Relaxed structures: I-43d Bi4Ge3O12(110) on F-43m CuI(110)

2 cells of Bi4Ge3O12(110) on 6 of CuI(110), with [001] along [1-1-1]; the film is strained by −1.0% and −1.0% in the plane and +0.7% along its normal. The learned potential PET-MAD placed the film on the substrate, for up to three pairs of terminations. DFT then relaxed up to 6 Å on each side of the interface, with the rest of the substrate held and the rest of the film rigid, and the same atoms of each slab alone.

The strained slab of I-43d Bi4Ge3O12(110) alone (40 Bi, 30 Ge and 120 O atoms), relaxed in r2SCAN+rVV10:
190
Lattice="8.4643 5.9851 0 -8.4643 11.9703 0 0 0 30.72" pbc="T T F"
Bi 1.796 10.601 6.649
Bi 1.804 1.596 6.659
O -0.862 7.983 6.689
O -0.882 16.943 6.675
O 3.422 2.905 6.852
O 5.162 6.96 6.854
O -3.283 9.964 6.886
O 3.413 11.907 6.864
O -0.163 2.603 7.22
O -0.142 11.643 7.212
Bi -0.241 6.025 7.288
Bi -0.243 14.999 7.294
O -2.18 5.197 7.413
O -2.176 14.163 7.433
Ge 3.686 7.362 7.536
O 3.189 8.999 7.511
O -5.275 11.979 7.54
Ge -4.76 10.344 7.581
Ge -3.678 5.879 7.967
O 2.408 6.335 8.009
O -6.049 9.311 8.01
Ge -3.68 14.848 7.969
Bi 6.616 5.951 8.208
Bi -1.834 8.941 8.231
O 4.995 4.558 8.473
O -3.459 7.553 8.484
O 1.626 1.818 8.783
O 1.609 10.783 8.777
Ge 0.194 2.921 8.905
Ge 0.196 11.909 8.911
O 0.616 4.595 9.135
O -0.575 7.078 9.168
O 0.619 13.578 9.171
O -0.573 16.069 9.164
O 4.396 11.02 9.484
O -4.069 14.016 9.493
Bi 2.826 5.081 9.808
Bi -5.643 8.07 9.813
Bi 2.899 9.496 10.011
Bi -5.568 12.49 10.021
O 4.324 6.768 10.063
O -4.141 9.775 10.053
O -0.785 2.508 10.295
O -0.791 11.48 10.289
Ge 0.173 7.314 10.731
Ge 0.172 16.294 10.73
O 0.573 9.003 10.902
O -7.894 11.999 10.9
Bi -2.132 4.649 11.014
O 1.709 6.527 10.999
Bi -2.133 13.628 11.013
O 1.712 15.513 10.999
O 2.284 2.045 11.418
O 4.805 9.117 11.403
O 2.289 11.02 11.413
O -3.658 12.113 11.411
Ge 4.908 7.372 11.618
Ge -3.556 10.368 11.617
O -0.984 6.702 11.882
O -0.984 15.679 11.882
O 6.466 6.701 12.037
O -1.999 9.694 12.037
Bi -0.029 1.622 12.248
Bi -0.029 10.6 12.248
O 3.03 4.554 12.282
O 3.03 13.532 12.282
O -3.419 5.673 12.451
O -3.419 14.651 12.451
Ge 3.307 2.853 12.569
Ge 3.307 11.831 12.569
O -1.365 3.696 12.854
O -1.365 12.673 12.854
O 3.938 7.17 13.09
O -4.526 10.162 13.09
Bi 6.302 4.609 13.503
Bi 2.069 6.105 13.487
Bi -2.163 7.602 13.503
Bi -6.395 9.097 13.487
O -0.294 8.666 13.9
O -0.294 17.644 13.9
O 2.867 2.198 14.137
O 2.867 11.176 14.137
Ge -0.924 4.351 14.422
Ge -0.924 13.329 14.422
O 0.813 4.18 14.542
O 0.813 13.158 14.542
O -1.198 6.054 14.709
Bi 4.201 9.103 14.743
Bi -4.263 12.096 14.743
O -1.198 15.031 14.709
O 2.232 8.194 14.954
O -6.232 11.187 14.954
O 3.245 5.206 15.109
O -5.219 8.199 15.109
Ge 0.66 8.846 15.361
Ge -7.804 11.838 15.361
O -1.917 3.532 15.613
O -1.917 12.51 15.613
O 0.572 1.565 15.774
O 0.572 10.542 15.774
Bi 2.085 3.123 15.977
O 5.875 5.032 16.011
O -2.589 8.025 16.011
Bi 2.085 12.1 15.977
O 4.777 7.549 16.175
O -3.688 10.542 16.175
Ge 4.359 5.856 16.297
Ge -4.106 8.848 16.297
O 3.591 10.155 16.581
O -4.873 13.147 16.581
O 0.166 8.018 16.827
O 0.166 16.996 16.827
Bi -1.453 2.116 17.226
Bi -1.451 6.599 17.22
Bi -1.454 11.093 17.226
Bi -1.451 15.577 17.22
O 0.168 3.53 17.62
O 0.168 12.508 17.62
O 3.594 5.668 17.866
O -4.87 8.661 17.866
Ge 4.357 10.347 18.148
Ge -4.107 13.339 18.148
O -3.69 6.055 18.269
O -3.69 15.033 18.269
O 5.877 9.528 18.433
O -2.587 12.521 18.433
Bi 2.085 7.612 18.469
Bi -6.379 10.604 18.469
O 0.571 6.054 18.673
O 0.571 15.032 18.673
O 6.549 5.019 18.837
O -1.915 8.012 18.837
Ge 0.662 4.358 19.085
Ge 0.662 13.335 19.085
O 2.28 3.69 19.324
O 3.248 9.669 19.305
O -5.216 12.661 19.305
O 2.28 12.668 19.324
Bi 4.229 4.617 19.708
Bi -4.235 7.61 19.708
O 7.284 7.601 19.725
O -1.181 10.593 19.725
O 0.781 8.713 19.827
O -7.683 11.706 19.827
Ge 7.515 5.889 19.996
Ge -0.949 8.882 19.996
O 2.67 6.604 20.428
O -5.794 9.597 20.428
O -0.127 4.042 20.611
O -0.127 13.019 20.611
Bi 2.01 1.761 20.721
Bi 2.01 10.738 20.721
Bi -2.163 3.163 20.918
Bi -2.163 12.14 20.918
O 3.947 11.652 21.254
O -4.517 14.644 21.254
O 7.051 5.242 21.557
O 5.105 7.211 21.603
O -1.413 8.235 21.557
O -3.36 10.203 21.603
Ge 3.391 7.38 21.823
Ge -5.073 10.372 21.823
O 2.832 9.101 21.946
O -5.632 12.094 21.946
O -1.954 5.347 22.288
O -1.954 14.325 22.288
Bi -0.089 6.401 22.516
Bi -0.089 15.379 22.516
O -1.125 2.358 22.741
O -1.125 11.336 22.741
Ge -3.606 5.721 22.788
Ge -3.606 14.698 22.788
O 1.642 2.196 23.238
O 1.642 11.174 23.238
Ge 0.249 3.183 23.309
O 4.743 4.371 23.336
O -3.722 7.363 23.336
Ge 0.249 12.161 23.309
Bi 6.174 5.913 23.444
Bi -2.29 8.905 23.444
O 2.93 7.139 23.495
O -5.534 10.132 23.495
O 0.397 4.728 23.933
O 4.419 10.416 23.901
O -4.046 13.409 23.901
O 0.397 13.705 23.933
O -0.648 7.674 24.04
O -0.648 16.652 24.04
Bi 2.643 9.311 24.082
Bi -5.821 12.304 24.082
